Relaxed point defects in MgGa2Te4 (R-3m)

Each is one defect in a periodic cell, named by the atoms that it adds and removes. Nearby atoms may have rearranged, and its site needn't be the most stable one. Unless it was free, the lattice is the bulk crystal's, which may come from another functional.

Ga in place of one Te atom (Ga15Mg7Te27, charge +1), relaxed in r2SCAN+rVV10:
49
Lattice="-10.5434 3.6523 0 -2.1087 10.957 0 -2.1087 -1.2174 -13.9501" pbc="T T T"
Mg -12.497 2.498 -13.761
Mg -6.202 6.118 -13.602
Mg -8.368 9.845 -13.606
Te -12.576 7.325 -12.488
Te -4.075 0.081 -12.433
Te -6.241 3.618 -12.414
Te -10.386 3.729 -12.41
Te -8.394 7.33 -12.358
Te -4.052 7.338 -12.395
Te -10.51 11.06 -12.375
Ga -10.457 3.604 -9.871
Ga -6.27 3.574 -9.871
Ga -12.585 7.245 -9.943
Ga -4.167 7.24 -9.854
Ga -6.262 10.877 -9.889
Ga -8.431 7.205 -9.814
Ga -10.495 10.899 -9.839
Te -8.384 2.377 -8.667
Te -4.154 2.372 -8.735
Te -10.562 6 -8.656
Te -6.285 5.994 -8.702
Te -12.605 9.645 -8.706
Te -8.387 9.669 -8.705
Te -4.157 9.674 -8.72
Te -6.489 11.035 -5.45
Te -4.312 7.252 -5.431
Te -8.577 7.305 -5.303
Te -10.694 11 -5.268
Te -6.47 3.635 -5.239
Te -2.227 3.676 -5.217
Te -10.759 3.61 -5.139
Ga -6.415 6.106 -4.228
Ga -8.54 9.792 -4.239
Ga -4.35 2.399 -4.099
Ga -10.677 6.069 -4.082
Ga -2.276 6.127 -4.099
Ga -8.608 2.453 -4.048
Ga -4.575 9.627 -4.013
Te -6.152 6.308 -1.675
Te -8.146 9.743 -1.689
Te -2.09 6.329 -1.554
Ga -5.257 9.162 -1.615
Te -4.157 2.366 -1.543
Te -10.548 6.065 -1.539
Te -10.533 13.447 -1.5
Mg -6.231 3.735 -0.052
Mg -2.064 3.794 -0.139
Mg -8.386 7.318 -0.055
Mg -10.354 10.965 -0.016

Ga in place of one Te atom (Ga15Mg7Te27, charge +3), relaxed in r2SCAN+rVV10:
49
Lattice="-10.5434 3.6523 0 -2.1087 10.957 0 -2.1087 -1.2174 -13.9501" pbc="T T T"
Mg -8.352 2.37 -13.831
Mg -12.642 9.833 -13.816
Mg -12.447 2.531 -13.743
Mg -6.159 5.895 -13.572
Mg -8.475 10.006 -13.601
Te -8.388 7.344 -12.656
Te -4.076 0.081 -12.473
Te -12.613 7.369 -12.468
Te -10.351 3.745 -12.394
Te -4.188 7.393 -12.36
Te -6.248 3.492 -12.328
Te -10.617 10.998 -12.258
Ga -8.291 7.308 -10.012
Ga -10.398 3.644 -9.853
Ga -12.547 7.306 -9.928
Ga -6.187 10.95 -9.922
Ga -6.202 3.6 -9.791
Ga -4.093 7.31 -9.811
Ga -10.458 10.944 -9.726
Te -10.41 6.118 -8.804
Te -6.266 6.081 -8.753
Te -8.29 9.68 -8.763
Te -4.072 2.397 -8.699
Te -12.583 9.68 -8.651
Te -4.106 9.755 -8.705
Te -8.341 2.431 -8.609
Te -8.569 7.274 -5.352
Te -4.296 7.294 -5.358
Te -6.439 3.592 -5.273
Te -10.673 10.982 -5.278
Te -6.411 10.982 -5.337
Te -2.222 3.658 -5.241
Te -10.717 3.579 -5.079
Ga -6.43 6.051 -4.285
Ga -8.554 9.74 -4.278
Ga -4.33 2.414 -4.073
Ga -10.666 6.092 -4.079
Ga -2.24 6.086 -4.096
Ga -8.537 2.408 -4.011
Ga -4.45 9.65 -4.025
Ga -5.768 8.842 -2.021
Te -6.247 6.217 -1.696
Te -8.29 9.743 -1.693
Te -2.092 6.326 -1.556
Te -4.174 2.431 -1.523
Te -10.607 6.039 -1.547
Te -10.506 13.451 -1.471
Mg -2.059 3.803 -0.105
Mg -8.53 7.28 -0.046

Ga in place of one Te atom (Ga15Mg7Te27, charge -1), relaxed in r2SCAN+rVV10:
49
Lattice="-10.5434 3.6523 0 -2.1087 10.957 0 -2.1087 -1.2174 -13.9501" pbc="T T T"
Mg -8.467 2.477 -13.93
Mg -10.576 6.076 -13.941
Mg -6.317 6.14 -13.893
Mg -12.688 9.8 -13.905
Mg -4.243 9.754 -13.818
Te -4.287 0.051 -12.429
Te -10.517 3.689 -12.38
Te -6.327 3.678 -12.428
Te -12.652 7.326 -12.427
Te -8.45 7.323 -12.425
Te -10.549 10.983 -12.417
Te -4.219 7.297 -12.311
Ga -6.25 3.614 -9.893
Ga -12.547 7.23 -9.891
Ga -8.345 7.299 -9.887
Ga -10.496 10.901 -9.877
Ga -6.203 10.909 -9.85
Ga -10.501 3.572 -9.779
Ga -4.149 7.294 -9.693
Ga -4.158 9.697 -9.31
Te -8.321 2.363 -8.713
Te -4.152 2.424 -8.73
Te -6.317 6.005 -8.689
Te -10.428 6.053 -8.718
Te -12.566 9.622 -8.692
Te -8.394 9.718 -8.729
Te -10.609 3.695 -5.273
Te -8.481 7.364 -5.254
Te -4.259 7.374 -5.256
Te -6.36 10.999 -5.258
Te -6.393 3.717 -5.244
Te -2.163 3.716 -5.239
Te -10.59 11.018 -5.24
Ga -4.291 2.484 -4.066
Ga -10.606 6.132 -4.064
Ga -8.509 2.487 -4.038
Ga -6.386 6.145 -4.048
Ga -2.166 6.151 -4.041
Ga -8.488 9.786 -4.049
Ga -4.272 9.785 -4.027
Te -4.263 2.455 -1.543
Te -10.578 6.078 -1.54
Te -6.34 6.129 -1.523
Te -2.138 6.117 -1.512
Te -8.492 9.759 -1.522
Te -4.239 9.772 -1.506
Te -10.594 13.44 -1.51
Mg -2.125 3.661 -0.004
Mg -6.36 10.972 -0.002

Ga in place of one Te atom (Ga15Mg7Te27, charge -3), loosely relaxed in r2SCAN+rVV10:
49
Lattice="-10.5434 3.6523 0 -2.1087 10.957 0 -2.1087 -1.2174 -13.9501" pbc="T T T"
Mg -8.494 2.443 -13.906
Mg -4.231 2.384 -13.905
Mg -10.585 6.065 -13.911
Mg -6.318 6.124 -13.931
Mg -8.407 9.74 -13.924
Mg -12.694 9.775 -13.92
Mg -4.237 9.746 -13.831
Te -6.329 3.66 -12.467
Te -4.232 0.001 -12.374
Te -10.535 3.66 -12.385
Te -12.661 7.33 -12.433
Te -8.45 7.299 -12.44
Te -4.226 7.299 -12.402
Te -10.535 10.947 -12.435
Ga -6.251 3.637 -9.906
Ga -12.568 7.293 -9.861
Ga -8.389 7.283 -9.868
Ga -10.462 10.913 -9.86
Ga -10.835 3.374 -9.757
Ga -4.165 7.72 -9.774
Ga -5.849 10.735 -9.754
Te -8.335 2.389 -8.775
Te -4.162 2.455 -8.769
Te -10.478 6.021 -8.782
Te -6.299 6.053 -8.784
Te -12.594 9.71 -8.77
Te -8.371 9.711 -8.774
Ga -4.139 9.691 -8.163
Te -10.576 3.735 -5.305
Te -6.375 3.716 -5.283
Te -2.16 3.723 -5.281
Te -8.481 7.382 -5.278
Te -4.276 7.383 -5.347
Te -10.59 11.02 -5.282
Te -6.391 11.033 -5.309
Ga -8.495 2.494 -4.077
Ga -4.28 2.488 -4.08
Ga -10.593 6.15 -4.073
Ga -6.374 6.151 -4.071
Ga -2.181 6.154 -4.088
Ga -8.498 9.803 -4.066
Ga -4.277 9.805 -4.128
Te -4.269 2.44 -1.55
Te -2.144 6.069 -1.558
Te -4.23 9.754 -1.597
Te -10.599 13.412 -1.555
Te -10.582 6.077 -1.549
Te -6.367 6.1 -1.539
Te -8.468 9.751 -1.539

Ga in place of one Te atom (Ga15Mg7Te27, charge +2, atomic moments summing to 0.6 μB), relaxed in r2SCAN+rVV10:
49
Lattice="-10.5434 3.6523 0 -2.1087 10.957 0 -2.1087 -1.2174 -13.9501" pbc="T T T"
Mg -8.35 2.439 -13.904
Mg -12.548 9.791 -13.882
Mg -12.449 2.526 -13.746
Mg -6.169 5.989 -13.609
Mg -8.408 9.928 -13.642
Te -4.066 0.077 -12.465
Te -12.589 7.346 -12.472
Te -8.369 7.343 -12.518
Te -6.238 3.555 -12.366
Te -10.355 3.751 -12.396
Te -4.112 7.367 -12.39
Te -10.544 11.024 -12.323
Ga -10.432 3.621 -9.857
Ga -12.56 7.272 -9.93
Ga -8.354 7.251 -9.92
Ga -6.219 10.91 -9.915
Ga -6.234 3.584 -9.822
Ga -4.128 7.271 -9.842
Ga -10.469 10.922 -9.788
Te -4.108 2.378 -8.719
Te -6.265 6.038 -8.726
Te -10.482 6.056 -8.721
Te -12.59 9.666 -8.683
Te -8.33 9.672 -8.739
Te -4.132 9.707 -8.711
Te -8.365 2.4 -8.64
Te -4.313 7.275 -5.384
Te -6.458 11.009 -5.388
Te -6.469 3.62 -5.252
Te -8.582 7.287 -5.33
Te -10.693 10.997 -5.275
Te -2.228 3.662 -5.232
Te -10.754 3.59 -5.104
Ga -8.561 9.761 -4.264
Ga -6.435 6.083 -4.246
Ga -4.354 2.411 -4.089
Ga -10.677 6.077 -4.08
Ga -2.26 6.101 -4.1
Ga -8.585 2.434 -4.025
Ga -4.522 9.639 -4.013
Ga -5.541 9.005 -1.769
Te -6.207 6.28 -1.681
Te -8.241 9.75 -1.699
Te -2.081 6.315 -1.557
Te -4.172 2.408 -1.537
Te -10.573 6.055 -1.542
Te -10.518 13.447 -1.482
Mg -2.058 3.794 -0.114
Mg -8.456 7.313 -0.057

Ga in place of one Mg atom (Ga15Mg6Te28, charge -1), relaxed in r2SCAN+rVV10:
49
Lattice="-10.5434 3.6523 0 -2.1087 10.957 0 -2.1087 -1.2174 -13.9501" pbc="T T T"
Mg -4.251 2.399 -13.939
Te -4.171 -0.055 -12.415
Te -10.585 3.63 -12.433
Te -6.301 3.66 -12.397
Te -12.668 7.339 -12.427
Te -8.427 7.255 -12.423
Te -4.172 7.37 -12.43
Te -10.475 10.977 -12.43
Ga -10.487 3.603 -9.86
Ga -4.146 7.249 -9.857
Ga -12.591 7.27 -9.88
Ga -8.382 7.259 -9.874
Ga -10.497 10.928 -9.875
Ga -6.271 3.613 -9.848
Ga -6.273 10.915 -9.847
Te -8.362 2.376 -8.652
Te -4.14 2.398 -8.678
Te -10.488 6.037 -8.687
Te -6.284 6.034 -8.674
Te -12.565 9.665 -8.659
Te -8.403 9.668 -8.686
Te -4.148 9.668 -8.675
Te -10.611 3.724 -5.282
Te -6.355 3.724 -5.27
Te -2.193 3.724 -5.298
Te -8.473 7.356 -5.283
Te -4.271 7.353 -5.269
Te -10.618 10.99 -5.282
Te -6.395 11.017 -5.307
Ga -8.485 2.475 -4.113
Ga -4.262 2.463 -4.081
Ga -10.611 6.142 -4.101
Ga -6.377 6.131 -4.08
Ga -2.167 6.12 -4.078
Ga -8.486 9.777 -4.115
Ga -4.273 9.787 -4.098
Te -8.459 9.732 -1.565
Te -4.283 2.413 -1.528
Te -10.586 6.025 -1.528
Te -6.332 6.138 -1.533
Te -2.092 6.054 -1.531
Te -4.17 9.764 -1.526
Te -10.592 13.449 -1.545
Ga -10.542 3.656 -0.002
Mg -6.328 3.697 0
Mg -8.475 7.308 -0.011
Mg -4.174 7.305 0.001
Mg -6.322 10.908 -0.013
Mg -10.507 10.995 -0.02

Ga in place of one Mg atom (Ga33Mg15Te64, charge +1), relaxed in r2SCAN+rVV10:
112
Lattice="-16.8694 0 0 -8.4347 -14.6093 0 -8.4347 4.8698 13.9501" pbc="T T T"
Mg -10.555 -10.923 -0.001
Mg -6.314 -10.927 0
Mg -12.652 -7.305 0
Mg -8.436 -7.288 0.006
Mg -4.218 -7.305 0
Mg -18.991 -3.684 -0.001
Mg -14.749 -3.686 0.001
Mg -10.533 -3.652 0.001
Mg -6.332 -3.654 0.002
Mg -12.63 -0.006 0.004
Mg -8.436 0.001 0
Ga -0.002 -0.004 -0.001
Te -23.238 -13.415 1.48
Te -18.988 -13.391 1.531
Te -14.762 -13.386 1.535
Te -10.501 -13.408 1.479
Te -21.08 -9.747 1.534
Te -16.871 -9.746 1.531
Te -12.66 -9.744 1.535
Te -8.437 -9.73 1.522
Te -18.969 -6.092 1.533
Te -14.772 -6.095 1.535
Te -10.549 -6.086 1.526
Te -6.318 -6.083 1.526
Te -16.873 -2.388 1.479
Te -12.658 -2.443 1.519
Te -8.437 -2.429 1.526
Te -4.215 -2.431 1.511
Ga -25.303 -9.706 4.049
Ga -21.091 -2.421 4.037
Ga -16.876 -2.396 4.032
Ga -12.646 -2.422 4.045
Ga -18.964 1.231 4.032
Ga -14.774 1.226 4.033
Ga -21.071 -9.726 4.063
Ga -16.862 -9.728 4.059
Ga -12.657 -9.717 4.063
Ga -23.18 -6.072 4.055
Ga -18.964 -6.087 4.061
Ga -14.757 -6.079 4.063
Ga -10.54 -6.072 4.054
Ga -8.434 -2.414 4.055
Ga -10.536 1.237 4.059
Ga -6.331 1.243 4.062
Te -23.196 -10.951 5.219
Te -10.541 -10.951 5.221
Te -25.297 -7.282 5.242
Te -21.077 -7.291 5.248
Te -18.967 -3.632 5.213
Te -14.773 -3.625 5.218
Te -10.544 -3.634 5.24
Te -6.321 -3.632 5.235
Te -16.87 0.019 5.232
Te -12.662 0.022 5.219
Te -8.434 0.019 5.247
Te -4.203 0.023 5.216
Te -18.969 -10.943 5.25
Te -14.757 -10.938 5.252
Te -16.859 -7.294 5.251
Te -12.646 -7.285 5.25
Te -29.537 -9.758 8.731
Te -25.307 -9.751 8.703
Te -21.079 -9.757 8.729
Te -16.87 -9.755 8.72
Te -23.194 -6.1 8.71
Te -18.967 -6.109 8.729
Te -14.777 -6.106 8.736
Te -10.55 -6.103 8.711
Te -21.094 -2.447 8.701
Te -16.879 -2.44 8.698
Te -12.662 -2.447 8.701
Te -8.444 -2.449 8.708
Te -23.199 1.215 8.727
Te -18.981 1.205 8.699
Te -14.769 1.207 8.699
Te -10.545 1.216 8.728
Ga -27.41 -10.975 9.888
Ga -23.205 -10.971 9.891
Ga -18.966 -10.962 9.915
Ga -14.776 -10.967 9.916
Ga -25.305 -7.318 9.894
Ga -21.092 -7.312 9.903
Ga -16.869 -7.339 9.92
Ga -12.651 -7.313 9.909
Ga -23.201 -3.66 9.895
Ga -18.981 -3.654 9.885
Ga -14.775 -3.651 9.889
Ga -10.558 -3.664 9.893
Ga -21.081 -0.014 9.887
Ga -16.875 -0.007 9.89
Ga -12.668 -0.012 9.886
Ga -8.439 -0.024 9.901
Te -29.524 -7.307 12.436
Te -25.3 -7.31 12.422
Te -21.08 -7.295 12.43
Te -27.42 -3.656 12.422
Te -23.191 -3.651 12.424
Te -18.966 -3.643 12.415
Te -14.771 -3.647 12.417
Te -25.301 -0.009 12.428
Te -21.078 0.004 12.416
Te -16.867 0.006 12.418
Te -12.658 0.005 12.415
Te -18.978 3.649 12.414
Te -14.753 3.654 12.418
Te -16.868 -7.353 12.473
Te -23.239 3.668 12.47
Te -10.505 3.674 12.467
Mg -21.111 -9.73 13.946
Mg -27.406 -6.086 13.945
Mg -23.205 -6.086 13.947
Mg -25.303 -2.451 13.944

Te in place of one Mg atom (Ga32Mg15Te65, charge +2), loosely relaxed in r2SCAN+rVV10:
112
Lattice="-16.8694 0 0 -8.4347 -14.6093 0 -8.4347 4.8698 13.9501" pbc="T T T"
Mg -16.871 -14.608 0
Mg -12.74 -14.606 0.002
Mg -14.778 -10.953 0.006
Mg -23.158 -10.889 0.007
Mg -18.965 -10.947 0.005
Mg -10.589 -10.885 0.005
Mg -16.867 -7.323 0.003
Mg -12.652 -7.303 0.001
Mg -8.439 -7.285 0.001
Mg -4.219 -7.302 0.002
Te -16.871 -9.739 1.549
Te -8.44 -9.746 1.518
Te -18.972 -6.106 1.548
Te -14.771 -6.101 1.55
Te -10.549 -6.087 1.52
Te -6.322 -6.089 1.52
Te -12.658 -2.432 1.511
Te -8.437 -2.427 1.52
Te -4.216 -2.431 1.512
Te -18.971 -13.375 1.555
Te -14.778 -13.375 1.558
Te -23.101 -13.341 1.581
Te -10.632 -13.341 1.577
Te -21.07 -9.737 1.552
Te -12.679 -9.734 1.553
Te -16.875 -2.542 1.574
Ga -25.308 -9.711 4.049
Ga -23.183 -6.074 4.048
Ga -10.541 -6.073 4.049
Ga -21.092 -2.418 4.044
Ga -12.648 -2.419 4.043
Ga -8.434 -2.416 4.049
Ga -21.076 -9.721 4.08
Ga -16.871 -9.723 4.076
Ga -12.669 -9.714 4.083
Ga -18.974 -6.086 4.077
Ga -14.759 -6.083 4.08
Ga -16.877 -2.421 4.135
Ga -18.994 1.246 4.135
Ga -14.763 1.241 4.14
Ga -10.538 1.242 4.085
Ga -6.348 1.245 4.088
Te -8.428 -7.286 5.234
Te -10.546 -3.634 5.232
Te -6.322 -3.635 5.232
Te -27.411 -10.922 5.258
Te -23.203 -10.924 5.258
Te -18.976 -10.939 5.266
Te -14.765 -10.936 5.269
Te -21.087 -7.286 5.258
Te -16.864 -7.288 5.264
Te -12.642 -7.282 5.261
Te -18.995 -3.639 5.255
Te -14.747 -3.632 5.252
Te -21.101 0.007 5.258
Te -16.878 0.021 5.271
Te -12.648 0.005 5.259
Te -8.44 0.007 5.264
Te -16.862 -9.759 8.679
Te -25.302 -9.742 8.686
Te -21.094 -9.743 8.691
Te -12.64 -9.744 8.691
Te -27.42 -6.1 8.722
Te -23.198 -6.101 8.719
Te -18.993 -6.105 8.7
Te -14.746 -6.098 8.698
Te -21.102 -2.458 8.691
Te -16.877 -2.448 8.691
Te -12.656 -2.45 8.698
Te -8.446 -2.449 8.719
Te -18.977 1.199 8.678
Te -14.766 1.204 8.685
Te -10.54 1.185 8.693
Te -6.33 1.184 8.692
Ga -18.978 -10.979 9.808
Ga -14.745 -10.983 9.815
Ga -16.864 -7.317 9.815
Ga -27.394 -10.982 9.86
Ga -23.205 -10.975 9.867
Ga -25.308 -7.32 9.902
Ga -21.095 -7.318 9.905
Ga -12.65 -7.318 9.908
Ga -23.204 -3.662 9.906
Ga -18.984 -3.654 9.873
Ga -14.769 -3.652 9.88
Ga -10.559 -3.661 9.907
Ga -21.071 -0.024 9.866
Ga -16.872 -0.012 9.875
Ga -12.669 -0.014 9.873
Ga -8.435 -0.022 9.904
Te -29.526 -7.307 12.441
Te -25.306 -7.309 12.432
Te -21.083 -7.307 12.438
Te -16.869 -7.195 12.376
Te -23.191 -3.651 12.435
Te -27.42 -3.648 12.436
Te -18.968 -3.636 12.403
Te -14.771 -3.634 12.408
Te -25.302 0.008 12.436
Te -21.065 -0.003 12.397
Te -16.868 0 12.403
Te -12.673 0.003 12.402
Te -23.108 3.601 12.373
Te -18.962 3.634 12.391
Te -14.771 3.639 12.396
Te -10.641 3.6 12.368
Te -16.871 -9.739 13.948
Mg -23.154 1.148 13.948
Mg -10.584 1.149 13.947
Mg -18.963 1.213 13.945
Mg -14.778 1.21 13.948
Mg -20.999 4.868 13.948

Mg in place of one Ga atom (Ga31Mg17Te64, charge -1), relaxed in r2SCAN+rVV10:
112
Lattice="-16.8694 0 0 -8.4347 -14.6093 0 -8.4347 4.8698 13.9501" pbc="T T T"
Mg -18.978 -10.957 0.001
Mg -14.762 -10.959 0.002
Mg -16.871 -7.307 0.003
Mg -0.001 0 0.002
Te -23.193 -13.39 1.526
Te -18.975 -13.391 1.524
Te -14.765 -13.393 1.524
Te -10.546 -13.39 1.527
Te -21.085 -9.736 1.524
Te -16.87 -9.74 1.531
Te -12.655 -9.737 1.526
Te -8.435 -9.701 1.499
Te -18.981 -6.092 1.525
Te -14.759 -6.091 1.526
Te -10.549 -6.092 1.549
Te -6.32 -6.091 1.547
Te -12.62 -2.455 1.499
Te -4.251 -2.455 1.496
Te -16.87 -2.438 1.528
Te -8.435 -2.429 1.547
Ga -25.298 -9.722 4.024
Ga -21.078 -9.725 4.05
Ga -21.088 -2.431 4.021
Ga -12.641 -2.429 4.024
Ga -16.86 -9.728 4.06
Ga -12.643 -9.724 4.052
Ga -23.183 -6.08 4.064
Ga -18.976 -6.08 4.051
Ga -14.749 -6.078 4.052
Ga -10.542 -6.079 4.067
Ga -16.863 -2.428 4.056
Ga -8.428 -2.419 4.064
Ga -18.974 1.23 4.056
Ga -14.748 1.231 4.055
Ga -10.532 1.226 4.05
Ga -6.323 1.225 4.05
Te -18.973 -10.95 5.239
Te -14.751 -10.951 5.24
Te -23.194 -10.939 5.227
Te -10.53 -10.939 5.229
Te -25.298 -7.302 5.245
Te -16.863 -7.293 5.24
Te -23.185 -3.642 5.244
Te -18.983 -3.644 5.227
Te -14.744 -3.643 5.23
Te -10.543 -3.64 5.245
Te -16.862 0.01 5.242
Te -12.64 -0.002 5.227
Te -4.215 -0.003 5.225
Te -21.073 -7.301 5.252
Te -12.654 -7.3 5.255
Te -8.428 0.018 5.252
Te -16.865 -2.611 8.611
Te -19.119 1.294 8.614
Te -14.617 1.293 8.614
Te -25.301 -9.754 8.722
Te -21.071 -9.725 8.722
Te -16.865 -9.747 8.711
Te -12.662 -9.724 8.72
Te -27.415 -6.097 8.728
Te -23.188 -6.097 8.728
Te -18.987 -6.116 8.721
Te -14.743 -6.114 8.719
Te -25.302 -2.44 8.73
Te -21.076 -2.438 8.724
Te -12.656 -2.437 8.722
Te -10.514 1.207 8.719
Te -6.35 1.207 8.72
Mg -16.868 -0.01 9.734
Ga -27.436 -10.982 9.884
Ga -23.168 -10.984 9.883
Ga -18.97 -10.967 9.894
Ga -14.758 -10.966 9.894
Ga -25.3 -7.326 9.899
Ga -21.072 -7.32 9.912
Ga -16.864 -7.315 9.893
Ga -12.66 -7.319 9.911
Ga -23.179 -3.657 9.903
Ga -18.944 -3.674 9.883
Ga -14.785 -3.672 9.883
Ga -10.555 -3.657 9.899
Ga -21.081 0.024 9.883
Ga -12.652 0.023 9.882
Ga -8.433 -0.001 9.914
Te -29.523 -7.306 12.439
Te -25.305 -7.308 12.43
Te -21.084 -7.306 12.441
Te -16.869 -7.309 12.423
Te -27.417 -3.651 12.43
Te -23.192 -3.652 12.434
Te -18.971 -3.656 12.417
Te -14.766 -3.656 12.417
Te -25.305 -0.001 12.442
Te -21.087 0.007 12.417
Te -16.869 0 12.396
Te -12.651 0.007 12.416
Te -18.985 3.649 12.417
Te -14.755 3.65 12.417
Te -23.2 3.654 12.424
Te -10.54 3.653 12.424
Mg -18.973 -6.078 13.947
Mg -14.767 -6.078 13.947
Mg -21.072 -2.427 13.94
Mg -16.87 -2.357 13.908
Mg -12.667 -2.427 13.938
Mg -23.186 1.217 13.948
Mg -18.913 1.178 13.908
Mg -14.828 1.178 13.907
Mg -10.555 1.217 13.948
Mg -21.083 4.86 13.947
Mg -16.871 4.853 13.939
Mg -12.658 4.861 13.947
